Relaxed surfaces of VMn2C (Pnma)

Miller indices refer to the conventional cell with roughly a = 5.1 Å, b = 6.8 Å, c = 4.5 Å. A slab's termination, or an adsorbate's site, needn't be the most stable one. Unless it was free, the lattice is the bulk crystal's, which may come from another functional.

A (010) slab (8 C, 16 Mn and 8 V atoms), relaxed in r2SCAN with the first 10 atoms held:
32
Lattice="4.451 0 0 0 5.2024 0 0 0 27.213" pbc="T T F"
Mn 1.517 0.916 12.072
Mn 0.708 3.517 12.072
Mn 3.743 1.686 12.955
Mn 2.934 4.287 12.955
C 2.609 0.621 14.258
V 1.551 2.442 14.258
C 4.068 3.222 14.258
V 0.674 5.043 14.258
Mn 3.743 1.686 15.561
Mn 2.934 4.287 15.561
V 1.628 2.46 7.375
V 0.598 5.061 7.375
C 2.439 0.626 7.592
C 4.238 3.228 7.592
Mn 3.805 1.639 8.562
Mn 2.872 4.241 8.562
Mn 1.562 0.953 9.491
Mn 0.664 3.554 9.491
V 3.809 0.139 10.763
C 0.358 1.984 10.825
V 2.868 2.74 10.763
C 1.867 4.586 10.825
Mn 1.516 0.885 16.415
Mn 0.709 3.486 16.415
C 0.38 1.935 17.631
C 1.845 4.537 17.632
V 3.754 0.136 17.752
V 2.922 2.737 17.752
Mn 1.431 0.86 19.067
Mn 0.794 3.461 19.067
Mn 3.608 1.629 20.184
Mn 3.068 4.231 20.184

A (110) slab (12 C, 24 Mn and 12 V atoms, net moment 10.2 μB), relaxed in r2SCAN:
48
Lattice="4.451 0 0 0 8.704 0 0 0 26.1319" pbc="T T F"
Mn 0.551 8.259 7.206
C 1.746 1.172 7.566
Mn 1.633 3.197 7.78
Mn 3.879 4.487 7.791
V 1.721 6.011 7.854
V 3.861 1.765 7.999
C 3.984 6.529 8.093
Mn 2.812 8.236 8.319
Mn 1.539 1.215 9.491
C 0.39 2.827 9.526
V 0.61 7.502 9.761
Mn 0.726 4.829 9.944
Mn 2.934 6.074 9.89
V 2.914 3.366 10.049
C 2.556 8.028 10.391
Mn 3.747 0.968 10.528
Mn 0.707 2.762 11.49
C 1.866 4.41 11.559
V 1.557 0.359 11.94
Mn 1.544 6.408 11.945
Mn 3.762 7.579 12.031
V 3.789 4.924 12.128
C 4.066 0.838 12.539
Mn 2.924 2.526 12.586
Mn 1.527 4.318 13.546
C 0.385 6.006 13.593
V 0.662 1.92 14.004
Mn 0.689 7.969 14.101
Mn 2.907 0.435 14.187
V 2.894 6.485 14.192
C 2.585 2.434 14.573
Mn 3.744 4.082 14.642
Mn 0.704 5.876 15.604
C 1.895 7.52 15.741
V 1.537 3.478 16.083
Mn 1.517 0.77 16.242
Mn 3.725 2.015 16.188
V 3.841 8.045 16.37
C 4.061 4.017 16.605
Mn 2.912 5.628 16.641
Mn 1.639 7.312 17.813
C 0.467 0.315 18.039
V 0.59 5.079 18.133
V 2.73 0.833 18.278
Mn 0.572 2.357 18.341
Mn 2.818 3.647 18.352
C 2.705 5.671 18.566
Mn 3.9 7.288 18.926

A (001) slab (12 C, 24 Mn and 12 V atoms, net moment 6.3 μB), relaxed in r2SCAN:
48
Lattice="5.2024 0 0 0 6.9781 0 0 0 27.1466" pbc="T T F"
Mn 4.387 3.85 7.523
Mn 4.387 6.617 7.523
C 0.594 5.234 7.554
V 2.547 1.745 7.698
Mn 1.769 3.984 8.301
Mn 1.769 6.483 8.301
V 0.176 1.745 8.637
C 3.255 5.234 8.899
C 2.048 1.745 9.734
Mn 3.516 0.402 9.834
Mn 3.516 3.087 9.834
V 5.078 5.234 9.775
Mn 0.906 0.397 10.635
Mn 0.906 3.092 10.635
V 2.466 5.234 10.751
C 4.6 1.745 10.927
C 0.606 5.234 11.788
V 2.754 1.745 11.975
Mn 4.289 3.935 12.067
Mn 4.289 6.532 12.067
V 0.154 1.745 12.889
Mn 1.681 3.925 12.884
Mn 1.681 6.542 12.884
C 3.223 5.234 13.206
C 1.98 1.745 13.94
Mn 3.521 0.436 14.262
Mn 3.521 3.053 14.262
V 5.049 5.234 14.257
Mn 0.914 0.446 15.08
Mn 0.914 3.043 15.08
V 2.449 5.234 15.171
C 4.596 1.745 15.359
C 0.603 5.234 16.22
V 2.737 1.745 16.396
Mn 4.296 3.886 16.511
Mn 4.296 6.581 16.511
Mn 1.686 3.891 17.312
Mn 1.686 6.576 17.312
V 0.124 1.745 17.371
C 3.154 5.234 17.412
C 1.947 1.745 18.247
V 5.026 5.234 18.509
Mn 3.433 0.495 18.846
Mn 3.433 2.994 18.846
V 2.655 5.234 19.449
Mn 0.815 0.361 19.623
C 4.609 1.745 19.592
Mn 0.815 3.128 19.623

A (121) slab (20 C, 40 Mn and 20 V atoms, net moment 6.6 μB), relaxed in r2SCAN:
80
Lattice="6.8467 0 0 -1.0595 9.7184 0 0 0 26.5409" pbc="T T F"
Mn 5.85 2.005 7.024
C 6.632 0.28 7.664
Mn 1.77 7.59 7.818
C 1.898 9.69 7.85
Mn -0.264 5.904 7.872
Mn 1.499 1.215 7.97
V 3.829 9.19 8.022
V 4.378 4.027 8.109
Mn 4.159 6.666 8.631
Mn 3.817 1.669 8.691
C 2.37 3.075 8.674
V -0.568 8.478 8.725
V 0.245 3.407 8.832
Mn 2.095 5.105 8.87
Mn 6.262 1.073 9.562
C 5.207 2.798 9.679
Mn 1.752 9.341 9.782
C 2.639 7.606 9.921
C 5.585 7.06 10.122
Mn 5.709 5.045 10.278
V 0.799 6.831 10.377
V 1.687 1.92 10.505
Mn 3.59 3.617 10.451
Mn 4.273 8.578 10.455
V 3.387 6.118 11.143
Mn 1.355 4.36 11.174
Mn -0.283 9.165 11.197
V 4.196 1.165 11.267
Mn 6.177 2.886 11.386
C 6.217 0.898 11.636
C 2.335 0.493 11.945
Mn 2.217 8.36 11.939
C -0.205 5.152 12.113
Mn 5.698 6.956 12.13
C 2.718 4.77 12.604
Mn 2.824 2.75 12.774
V 4.798 4.469 12.813
Mn 1.333 6.233 12.943
Mn 0.777 1.303 12.995
V 4.5 9.19 12.963
Mn 5.295 1.959 13.546
V 0.513 3.79 13.577
Mn 3.68 6.747 13.598
V 0.215 8.51 13.728
Mn 3.248 0.512 13.767
C 2.295 8.209 13.937
Mn 6.161 6.024 14.411
C 5.217 7.827 14.428
C 3.738 2.768 14.596
Mn 2.796 4.62 14.602
C -0.144 2.364 14.905
Mn 6.742 0.376 15.155
V 1.877 2.096 15.274
Mn 5.295 3.815 15.344
V 1.625 6.862 15.398
Mn 3.657 8.619 15.366
V 4.385 1.341 16.036
Mn 0.739 4.401 16.086
Mn 1.423 9.363 16.09
V 4.214 6.149 16.164
Mn -0.696 7.935 16.263
C -0.573 5.92 16.419
C 2.374 5.374 16.62
Mn 3.26 3.639 16.759
C 0.865 0.464 16.862
Mn -0.19 2.188 16.979
Mn 2.917 7.875 17.671
V 4.767 9.573 17.709
V 5.581 4.502 17.816
C 3.702 0.186 17.867
Mn 2.255 1.592 17.85
Mn 0.853 6.313 17.91
V 0.634 8.953 18.431
V 1.184 3.79 18.519
Mn 4.573 2.046 18.571
C 3.114 3.29 18.691
Mn 3.243 5.39 18.722
Mn 5.276 7.076 18.669
C 6.287 2.982 18.877
Mn 0.222 1.257 19.517

A (101) slab (16 C, 32 Mn and 16 V atoms, net moment 7.2 μB), relaxed in r2SCAN:
64
Lattice="6.9781 0 0 0 6.8467 0 0 0 27.2711" pbc="T T F"
Mn 3.913 1.138 7.312
Mn 6.554 1.138 7.312
V 5.234 3.628 7.398
V 1.745 6.598 7.513
C 1.745 4.717 8.019
C 1.745 1.583 8.321
Mn 3.909 5.511 8.403
Mn 6.558 5.511 8.403
Mn 0.511 3.174 8.538
Mn 2.978 3.174 8.538
C 5.234 0.236 8.723
C 5.234 4.237 9.35
V 5.234 2.096 9.559
Mn 0.437 0.686 9.684
Mn 3.052 0.686 9.684
V 1.745 5.266 9.934
V 5.234 6.321 10.629
Mn 3.923 4.052 10.813
Mn 6.544 4.052 10.813
V 1.745 2.686 10.898
C 1.745 0.604 11.23
Mn 3.946 1.556 11.865
Mn 6.521 1.556 11.865
C 1.745 4.54 11.902
Mn 0.42 6.082 12.026
Mn 3.069 6.082 12.026
C 5.234 3.108 12.096
C 5.234 0.16 12.612
V 5.234 4.955 13.05
Mn 0.43 3.551 13.085
Mn 3.059 3.551 13.085
V 1.745 1.283 13.207
V 5.234 2.385 14.064
Mn 3.919 0.117 14.186
Mn 6.548 0.117 14.186
V 1.745 5.559 14.221
C 1.745 3.508 14.659
C 1.745 0.56 15.175
Mn 3.909 4.432 15.245
Mn 6.558 4.432 15.245
Mn 0.457 2.112 15.406
Mn 3.032 2.112 15.406
C 5.234 5.974 15.369
C 5.234 3.064 16.042
V 5.234 0.982 16.374
Mn 0.434 6.462 16.458
Mn 3.055 6.462 16.458
V 1.745 4.194 16.642
V 5.234 5.248 17.337
Mn 3.926 2.982 17.588
Mn 6.541 2.982 17.588
V 1.745 1.572 17.712
C 1.745 6.278 17.921
C 1.745 3.432 18.549
Mn 4 0.494 18.733
Mn 6.467 0.494 18.733
C 5.234 2.085 18.95
Mn 0.42 5.004 18.868
Mn 3.069 5.004 18.868
C 5.234 5.798 19.252
V 5.234 3.917 19.758
V 1.745 0.04 19.873
Mn 0.424 2.53 19.959
Mn 3.065 2.53 19.959

A (021) slab (16 C, 32 Mn and 16 V atoms, net moment 0.7 μB), relaxed in r2SCAN:
64
Lattice="5.2024 0 0 0 11.311 0 0 0 26.0165" pbc="T T F"
C 4.496 11.185 7.647
Mn 3.451 1.659 7.664
V 2.762 10.293 7.945
Mn 0.968 0.761 8.027
Mn 3.555 7.605 8.21
V 0.112 9.558 8.488
Mn 0.981 6.973 8.737
Mn 4.28 5.179 8.765
C 3.33 3.428 8.97
C 1.959 8.815 9.134
Mn 1.695 4.511 9.305
V 5.105 2.688 9.468
Mn 4.212 0.195 9.692
V 2.421 1.959 10.009
C 4.559 7.487 10.245
Mn 1.656 10.781 10.184
Mn 3.525 9.176 10.32
C 0.587 1.099 10.616
V 2.775 6.584 10.693
Mn 0.937 8.498 10.829
Mn 3.536 4.073 11.03
V 0.174 5.876 11.19
C 3.193 0.076 11.464
Mn 0.935 3.424 11.59
Mn 4.301 1.766 11.788
C 1.994 5.105 11.95
V 5.07 10.535 11.999
Mn 1.676 1.105 12.286
Mn 4.306 7.915 12.369
V 2.466 9.784 12.604
C 4.581 3.939 12.791
Mn 1.669 7.265 12.884
Mn 3.533 5.65 13.133
C 0.621 8.976 13.226
V 2.736 3.131 13.412
Mn 0.896 5 13.648
Mn 3.527 0.499 13.73
V 0.133 2.38 14.017
C 3.209 7.81 14.066
Mn 0.901 11.149 14.228
Mn 4.267 9.49 14.427
C 2.009 1.528 14.553
V 5.029 7.039 14.827
Mn 1.667 8.842 14.987
Mn 4.266 4.417 15.188
V 2.427 6.331 15.324
C 4.616 0.505 15.4
Mn 1.677 3.739 15.696
Mn 3.546 2.134 15.833
C 0.644 5.428 15.771
V 2.782 10.956 16.007
Mn 0.99 1.409 16.324
V 0.097 10.226 16.548
Mn 3.507 8.404 16.711
C 3.243 4.1 16.883
C 1.872 9.487 17.046
Mn 4.222 5.942 17.28
Mn 0.923 7.736 17.252
V 5.091 3.357 17.529
Mn 1.648 5.31 17.807
Mn 4.235 0.843 17.989
V 2.44 2.622 18.071
C 0.706 1.73 18.37
Mn 1.752 11.256 18.352

A (111) slab (16 C, 32 Mn and 16 V atoms, net moment 7.1 μB), relaxed in r2SCAN:
64
Lattice="6.8467 0 0 2.8936 7.7545 0 0 0 26.4516" pbc="T T F"
Mn 5.819 3.921 7.151
Mn 1.493 1.207 7.296
V 4.376 6.192 7.601
Mn 9.077 7.672 7.962
C 6.6 2.374 8.161
Mn 1.393 3.682 8.328
C 2.326 5.632 8.387
V 7.036 6.027 8.446
C 2.776 2.294 8.611
Mn 3.76 4.234 8.836
V 4.816 1.934 9.009
Mn 2.801 0.305 9.275
C 5.155 5.618 9.467
V 7.366 1.57 9.844
Mn 6.224 3.972 9.836
Mn 3.598 6.719 9.934
Mn 8.189 7.637 10.359
Mn 2.777 2.657 10.546
V 8.52 5.101 10.48
C 3.741 0.955 11.04
Mn 6.165 6.325 11.029
Mn 5.293 2.236 11.452
V 4.184 4.637 11.457
C 6.634 0.703 11.611
V 1.889 0.515 11.92
Mn 7.609 2.989 11.936
C 6.219 4.482 11.865
C 2.318 4.24 12.332
Mn 2.823 6.611 12.393
V 4.474 0.116 12.83
Mn 3.26 2.492 12.92
Mn 7.614 5.331 13.054
Mn 5.305 6.132 13.398
Mn 6.765 1.217 13.532
V 5.551 3.593 13.621
Mn 3.249 4.852 14.059
C 3.754 7.223 14.119
Mn 2.416 0.719 14.515
V 1.289 3.193 14.532
C 6.7 6.981 14.587
C 3.391 3.005 14.84
Mn 4.732 1.473 15
V 8.735 6.825 14.994
C 6.284 2.753 15.412
Mn 6.754 5.137 15.423
Mn 0.402 1.051 15.905
V 4.399 6.362 15.972
Mn 4.73 3.826 16.093
Mn 2.475 4.744 16.518
V 2.66 2.138 16.608
Mn 6.694 7.491 16.615
C 7.764 5.844 16.985
Mn 7.224 3.403 17.176
V 5.209 1.774 17.443
Mn 9.159 7.229 17.616
C 7.249 1.414 17.841
V 5.883 5.436 18.006
Mn 1.786 0.027 18.124
C 3.746 5.831 18.065
C 3.425 1.334 18.291
Mn 3.842 3.791 18.49
V 8.542 5.27 18.851
Mn 1.686 2.502 19.155
Mn 7.1 7.542 19.301

A (011) slab (12 C, 24 Mn and 12 V atoms), relaxed in r2SCAN:
48
Lattice="5.2024 0 0 0 8.2768 0 0 0 25.0786" pbc="T T F"
V 2.363 3.523 7.322
V 0.238 7.662 7.322
Mn 4.264 1.861 7.581
Mn 3.542 5.999 7.585
Mn 1.598 1.21 8.361
C 0.622 3.006 8.375
Mn 1.005 5.35 8.361
C 1.978 7.148 8.374
Mn 4.175 3.952 8.992
Mn 3.628 8.093 8.993
C 3.191 2.314 9.602
C 4.611 6.457 9.606
Mn 1.655 3.498 9.927
Mn 0.947 7.638 9.929
V 5.048 1.712 10.261
V 2.755 5.851 10.261
V 2.459 1.153 11.085
V 0.142 5.291 11.085
Mn 3.569 3.509 11.459
Mn 4.235 7.648 11.459
C 0.59 0.604 11.901
C 2.011 4.742 11.901
Mn 0.941 3.017 12.209
Mn 1.66 7.155 12.209
Mn 4.262 1.569 12.87
Mn 3.542 5.707 12.869
C 4.613 3.982 13.177
C 3.191 8.121 13.177
Mn 1.634 1.076 13.619
Mn 0.968 5.215 13.619
V 2.744 3.433 13.993
V 5.06 7.572 13.993
V 0.154 2.874 14.818
V 2.447 7.012 14.817
Mn 4.256 5.224 15.15
Mn 3.547 1.087 15.151
C 2.011 2.272 15.477
C 0.591 6.406 15.472
Mn 1.027 0.634 16.086
Mn 1.574 4.769 16.085
C 4.58 1.58 16.704
Mn 3.604 3.375 16.718
C 3.224 5.714 16.704
Mn 4.198 7.513 16.717
Mn 0.939 2.725 17.498
Mn 1.661 6.863 17.493
V 2.839 1.062 17.757
V 4.964 5.2 17.757

A (120) slab (16 C, 32 Mn and 16 V atoms, net moment 0.3 μB), relaxed in r2SCAN with the first 24 atoms held:
64
Lattice="4.451 0 0 0 12.5282 0 0 0 25.9243" pbc="T T F"
C 2.609 1.921 10.869
Mn 2.934 12.448 11.096
Mn 0.708 11.317 11.4
C 0.383 9.315 11.627
Mn 2.934 5.692 11.829
V 1.551 3.433 11.883
Mn 1.517 7.704 12.116
V 2.9 9.963 12.061
C 4.068 4.081 12.318
Mn 3.743 2.08 12.545
Mn 1.517 0.949 12.849
C 1.842 11.475 13.075
V 0.674 5.594 13.332
Mn 3.743 7.852 13.278
V 3.777 12.123 13.51
Mn 0.708 9.865 13.565
C 2.609 6.242 13.767
Mn 2.934 4.24 13.993
Mn 0.708 3.109 14.298
C 0.383 1.107 14.524
Mn 2.934 10.013 14.726
V 1.551 7.754 14.781
V 2.9 1.755 14.959
Mn 1.517 12.025 15.013
Mn 3.475 11.727 7.371
Mn 0.818 1.195 7.633
C 2.133 2.674 7.607
V 0.527 9.598 7.622
V 3.871 3.439 7.733
C 2.491 9.935 8.122
Mn 2.813 7.971 8.17
Mn 0.606 6.907 8.458
C 0.303 4.838 8.932
Mn 2.938 1.337 8.957
V 1.519 11.59 9.026
V 2.873 5.532 9.217
Mn 1.6 3.394 9.262
C 4.056 12.273 9.452
Mn 3.739 10.281 9.633
Mn 1.523 9.149 9.981
C 1.851 7.111 10.211
V 0.671 1.277 10.422
Mn 3.803 3.49 10.371
V 3.784 7.796 10.618
Mn 0.691 5.555 10.716
C 4.099 8.447 15.196
Mn 3.772 6.405 15.424
Mn 1.542 5.281 15.753
C 1.833 3.283 15.941
Mn 3.753 12.226 16.099
V 0.688 9.985 16.226
V 3.746 3.973 16.344
Mn 0.734 1.648 16.54
C 2.555 10.734 16.508
Mn 2.93 8.588 16.937
C 0.29 5.611 17.248
Mn 0.676 7.521 17.219
V 1.569 12.122 17.694
V 2.81 5.916 17.814
C 4.065 0.211 17.925
Mn 3.068 1.903 17.861
Mn 1.248 3.845 18.022
Mn 3.679 10.802 18.335
Mn 1.376 9.543 18.86

A (201) slab (20 C, 40 Mn and 20 V atoms, net moment 2.8 μB), relaxed in r2SCAN:
80
Lattice="6.9781 0 0 0 10.3107 0 0 0 25.3843" pbc="T T F"
V 5.234 8.057 7.236
C 5.234 2.046 7.603
Mn 3.867 0.364 7.653
Mn 6.6 0.364 7.653
C 1.745 9.72 7.743
V 5.234 4.174 7.796
Mn 0.305 2.769 8.152
Mn 3.184 2.769 8.152
Mn 3.809 6.197 8.181
Mn 6.658 6.197 8.181
Mn 0.5 8.536 8.597
Mn 2.989 8.536 8.597
V 1.745 4.905 8.732
C 5.234 9.413 8.719
C 1.745 7.056 8.911
V 1.745 0.745 9.14
V 5.234 1.944 9.602
C 1.745 2.976 9.649
C 5.234 5.661 9.618
V 5.234 7.709 9.925
Mn 3.934 4.218 10.105
Mn 6.533 4.218 10.105
Mn 3.96 10.054 10.346
Mn 6.507 10.054 10.346
Mn 0.476 6.544 10.49
Mn 3.013 6.544 10.49
Mn 0.429 2.066 10.907
Mn 3.06 2.066 10.907
V 1.745 8.808 10.873
C 1.745 0.559 11.242
C 5.234 3.222 11.281
V 1.745 4.363 11.345
V 5.234 5.713 11.774
C 5.234 9.607 11.935
C 1.745 7.017 11.96
V 5.234 1.344 12.247
Mn 3.941 8.06 12.252
Mn 6.526 8.06 12.252
Mn 0.422 0.05 12.669
Mn 3.067 0.05 12.669
Mn 3.911 3.604 12.715
Mn 6.556 3.604 12.715
V 1.745 2.31 13.137
Mn 0.452 5.904 13.133
Mn 3.037 5.904 13.133
C 1.745 4.357 13.449
C 5.234 6.947 13.425
V 1.745 8.251 13.61
V 5.234 9.601 14.039
C 1.745 0.431 14.103
C 5.234 3.095 14.143
Mn 3.918 1.587 14.478
Mn 6.55 1.587 14.478
V 5.234 5.156 14.512
Mn 3.965 7.421 14.895
Mn 6.502 7.421 14.895
Mn 0.471 3.91 15.038
Mn 3.018 3.91 15.038
Mn 0.445 9.746 15.279
Mn 3.044 9.746 15.279
V 1.745 6.255 15.459
C 5.234 0.678 15.735
V 1.745 1.709 15.783
C 1.745 8.303 15.766
V 5.234 2.908 16.244
C 5.234 6.908 16.473
C 1.745 4.551 16.665
V 5.234 9.059 16.652
Mn 3.989 5.428 16.787
Mn 6.478 5.428 16.787
Mn 3.794 0.884 17.232
Mn 6.673 0.884 17.232
Mn 0.32 7.767 17.204
Mn 3.169 7.767 17.204
C 5.234 4.244 17.641
V 1.745 9.79 17.588
Mn 0.378 3.29 17.732
Mn 3.111 3.29 17.732
C 1.745 1.608 17.781
V 1.745 5.907 18.148

A (301) slab (28 C, 56 Mn and 28 V atoms, net moment 5.7 μB), relaxed in r2SCAN:
112
Lattice="6.9781 0 0 0 14.3306 0 0 0 25.0423" pbc="T T F"
Mn 3.86 7.022 7.178
Mn 6.607 7.022 7.178
Mn 0.314 9.645 7.294
Mn 3.175 9.645 7.294
V 5.234 4.885 7.358
C 5.234 2.739 7.456
C 5.234 10.489 7.702
V 1.745 12.178 7.693
Mn 3.93 1.111 7.778
Mn 6.537 1.111 7.778
V 5.234 12.585 7.784
Mn 0.327 3.556 7.87
Mn 3.162 3.556 7.87
C 1.745 14.324 7.911
C 1.745 8.211 7.981
V 1.745 5.89 8.068
C 5.234 6.655 8.818
V 5.234 8.763 8.837
C 5.234 0.003 9.001
V 1.745 1.575 9.103
Mn 3.924 11.131 9.114
Mn 6.543 11.131 9.114
Mn 0.372 13.519 9.165
Mn 3.117 13.519 9.165
C 1.745 4.09 9.293
V 5.234 3.032 9.455
Mn 0.449 7.75 9.497
Mn 3.04 7.75 9.497
Mn 3.909 5.346 9.571
Mn 6.558 5.346 9.571
V 1.745 10.032 9.576
C 1.745 12.178 9.792
Mn 3.958 1.006 10.552
Mn 6.509 1.006 10.552
C 5.234 10.927 10.648
V 5.234 12.98 10.587
Mn 0.463 3.335 10.67
Mn 3.026 3.335 10.67
V 1.745 5.714 10.761
C 5.234 4.576 10.893
V 5.234 7.037 10.938
C 1.745 8.36 10.931
Mn 3.947 9.459 11.109
Mn 6.52 9.459 11.109
C 1.745 1.875 11.236
Mn 0.451 11.821 11.27
Mn 3.038 11.821 11.27
V 1.745 14.142 11.285
C 5.234 0.751 12.168
V 5.234 2.845 12.159
Mn 3.905 5.121 12.262
Mn 6.562 5.121 12.262
Mn 0.426 7.472 12.264
Mn 3.063 7.472 12.264
V 1.745 9.854 12.343
C 5.234 8.53 12.384
V 5.234 11.252 12.699
C 1.745 12.576 12.659
Mn 0.416 1.655 12.78
Mn 3.073 1.655 12.78
Mn 3.915 13.635 12.778
Mn 6.552 13.635 12.778
V 1.745 3.931 12.883
C 1.745 6.025 12.874
C 5.234 4.901 13.806
V 5.234 6.965 13.758
Mn 3.94 9.285 13.772
Mn 6.527 9.285 13.772
Mn 0.458 11.648 13.933
Mn 3.031 11.648 13.933
C 1.745 2.2 14.149
C 5.234 12.747 14.111
V 1.745 14.069 14.104
V 5.234 1.062 14.282
Mn 3.952 3.441 14.372
Mn 6.515 3.441 14.372
C 1.745 10.179 14.394
Mn 0.469 5.77 14.491
Mn 3.02 5.77 14.491
V 1.745 8.126 14.455
C 5.234 8.929 15.25
Mn 0.42 1.43 15.472
Mn 3.069 1.43 15.472
V 5.234 11.075 15.467
Mn 3.938 13.356 15.545
Mn 6.529 13.356 15.545
V 1.745 3.744 15.588
C 5.234 2.686 15.749
V 5.234 5.201 15.939
Mn 3.861 7.587 15.877
Mn 6.606 7.587 15.877
Mn 0.435 9.976 15.928
Mn 3.054 9.976 15.928
C 1.745 6.773 16.041
C 1.745 0.121 16.225
V 1.745 12.343 16.205
V 5.234 0.886 16.974
C 5.234 6.782 17.132
C 5.234 12.895 17.061
Mn 3.816 3.22 17.173
Mn 6.651 3.22 17.173
Mn 0.441 5.665 17.264
Mn 3.048 5.665 17.264
V 1.745 8.521 17.258
V 5.234 8.929 17.349
C 1.745 10.618 17.34
C 1.745 4.037 17.586
V 1.745 1.891 17.685
Mn 3.803 11.461 17.748
Mn 6.664 11.461 17.748
Mn 0.371 14.085 17.864
Mn 3.118 14.085 17.864
